Relaxed structures: P21/m Ta2Se3(10-1) on P-3m1 Ba3MgNb2O9(11-20)

2 cells of Ta2Se3(10-1) on 1 of Ba3MgNb2O9(11-20), with [010] along [0001]; the film is strained by +3.5% and +0.7% in the plane and −1.3% along its normal. The learned potential PET-MAD placed the film on the substrate, for up to three pairs of terminations. DFT then relaxed up to 6 Å on each side of the interface, with the rest of the substrate held and the rest of the film rigid, and the same atoms of each slab alone.

The interface (21 Ba, 7 Mg, 14 Nb, 63 O, 24 Se and 16 Ta atoms), relaxed in r2SCAN+rVV10:
145
Lattice="7.0718 0 0 0 9.9798 0 0 0 44.8" pbc="T T F"
O 4.806 4.136 6.958
O 2.356 5.951 7.037
O 0.17 2.381 7.245
Ba 2.38 3.408 7.965
Nb 5.79 3.184 8.133
O 4.673 1.572 8.23
O 2.204 8.438 8.247
Ba 4.766 6.402 8.293
Ba 0.015 0.077 8.44
O 0.069 5.145 8.367
Nb 1.397 6.604 8.421
Mg 3.486 9.957 8.613
O 4.799 4.097 9.691
O 7.027 7.564 9.666
O 2.245 0.911 9.753
O 2.428 5.938 9.801
O 4.769 9.073 9.752
O 6.997 2.426 9.909
Nb 1.239 1.742 11.199
Ba 4.705 1.726 11.202
O 2.304 3.313 11.214
Mg 3.589 4.96 11.196
Ba 7.038 4.958 11.164
O 4.804 6.685 11.223
Nb 5.828 8.313 11.209
O 0.001 9.942 11.214
Ba 2.358 8.35 11.292
O 2.307 0.854 12.613
O 4.765 9.126 12.613
O 0 2.495 12.652
O 4.765 4.136 12.691
O 2.307 5.844 12.691
O 0 7.485 12.652
Ba 0 0 14.092
Mg 3.536 0 14.092
O 4.765 1.708 14.092
Ba 2.356 3.327 14.092
Nb 5.804 3.327 14.092
O 0 4.99 14.092
Nb 1.267 6.653 14.092
Ba 4.716 6.653 14.092
O 2.307 8.271 14.092
O 0 2.495 15.532
O 4.765 4.136 15.493
O 2.307 5.844 15.493
O 0 7.485 15.532
O 2.307 0.854 15.571
O 4.765 9.126 15.571
O 0 0 16.973
Nb 1.267 1.663 16.973
Ba 4.716 1.663 16.973
O 2.307 3.282 16.973
Ba 0 4.99 16.973
Mg 3.536 4.99 16.973
O 4.765 6.698 16.973
Ba 2.356 8.316 16.973
Nb 5.804 8.316 16.973
O 2.307 0.854 18.374
O 0 2.495 18.413
O 0 7.485 18.413
O 4.765 9.126 18.374
O 4.765 4.136 18.452
O 2.307 5.844 18.452
Ba 0 0 19.854
Mg 3.536 0 19.854
O 4.765 1.708 19.854
Ba 2.356 3.327 19.854
Nb 5.804 3.327 19.854
O 0 4.99 19.854
Nb 1.267 6.653 19.854
Ba 4.716 6.653 19.854
O 2.307 8.271 19.854
O 2.307 0.854 21.333
O 0 2.495 21.294
O 4.765 4.136 21.255
O 2.307 5.844 21.255
O 0 7.485 21.294
O 4.765 9.126 21.333
O 7.051 0.033 22.732
Ba 4.708 1.646 22.686
Nb 1.241 1.676 22.723
O 2.315 3.271 22.728
Mg 3.541 4.988 22.719
O 4.791 6.678 22.722
Ba 2.359 8.315 22.704
Ba 7.057 4.989 22.752
Nb 5.823 8.29 22.757
O 2.248 5.91 24.017
O 2.258 0.876 24.187
O 0.004 2.517 24.152
O 7.054 7.602 24.202
O 4.76 9.035 24.202
O 4.715 4.175 24.3
O 4.862 1.528 25.383
Mg 3.513 9.958 25.43
Nb 1.396 6.577 25.55
Ba 0.076 0.013 25.637
Nb 5.74 3.216 25.609
Ba 2.339 3.338 25.639
O 7.025 5.169 25.581
O 2.294 8.322 25.569
Ba 4.801 6.602 25.703
O 2.566 5.726 26.619
O 0.151 2.75 26.944
O 4.597 3.507 27.056
Se 2.38 1.026 28.214
Se 0.505 7.752 28.28
Se 5.722 0.689 28.56
Se 4.1 7.598 28.76
Ta 0.219 2.747 28.882
Ta 4.384 2.897 29.123
Se 5.974 4.844 29.087
Se 2.262 4.541 29.151
Ta 0.831 9.676 29.995
Ta 3.704 9.744 30.052
Ta 2.009 7.072 30.287
Ta 6.245 7.065 30.37
Se 0.644 2.167 31.401
Ta 5.597 3.896 31.458
Se 4.087 1.881 31.557
Ta 2.708 3.948 31.593
Se 5.873 9.145 31.658
Se 4.146 6.035 32.021
Se 2.273 8.962 31.952
Se 0.588 5.709 32.133
Se 2.318 3.69 34.356
Se 5.854 3.69 34.356
Se 0.55 0.529 34.464
Se 4.086 0.529 34.464
Se 2.322 7.582 34.623
Se 5.858 7.582 34.623
Ta 0.553 5.691 34.961
Ta 4.089 5.691 34.961
Ta 0.55 2.454 36.102
Ta 4.086 2.454 36.102
Ta 2.316 9.932 36.206
Ta 5.852 9.932 36.206
Ta 2.315 6.712 36.964
Ta 5.851 6.712 36.964
Se 0.548 4.904 37.492
Se 4.084 4.904 37.492
Se 0.552 8.573 37.754
Se 4.088 8.573 37.754
Se 2.316 1.873 37.877
Se 5.852 1.873 37.877

The strained slab of P21/m Ta2Se3(10-1) alone (24 Se and 16 Ta atoms), relaxed in r2SCAN+rVV10:
40
Lattice="7.0718 0 0 0 9.9798 0 0 0 23.04" pbc="T T F"
Se 4.163 7.874 6.739
Se 2.401 1.113 6.858
Se 5.964 1.072 6.941
Se 0.622 7.765 7.034
Se 2.422 4.783 7.265
Se 5.916 4.758 7.257
Ta 4.164 2.944 7.763
Ta 0.64 2.96 7.756
Ta 4.06 9.718 8.471
Ta 0.829 9.795 8.485
Ta 2.609 7.173 8.649
Ta 5.663 7.06 8.658
Ta 2.41 3.914 9.754
Ta 5.923 3.913 9.754
Se 4.159 2.042 10.112
Se 0.643 2.069 10.11
Se 5.964 9.093 10.101
Se 2.428 9.081 10.307
Se 0.614 5.906 10.374
Se 4.151 5.886 10.457
Se 2.39 3.781 12.759
Se 5.926 3.781 12.759
Se 0.621 0.621 12.867
Se 4.157 0.621 12.867
Se 2.393 7.673 13.026
Se 5.929 7.673 13.026
Ta 0.624 5.783 13.363
Ta 4.16 5.783 13.363
Ta 0.621 2.546 14.505
Ta 4.157 2.546 14.505
Ta 2.388 0.044 14.608
Ta 5.923 0.044 14.608
Ta 2.386 6.804 15.367
Ta 5.922 6.804 15.367
Se 0.619 4.996 15.895
Se 4.155 4.996 15.895
Se 0.623 8.665 16.157
Se 4.159 8.665 16.157
Se 2.387 1.964 16.28
Se 5.923 1.964 16.28
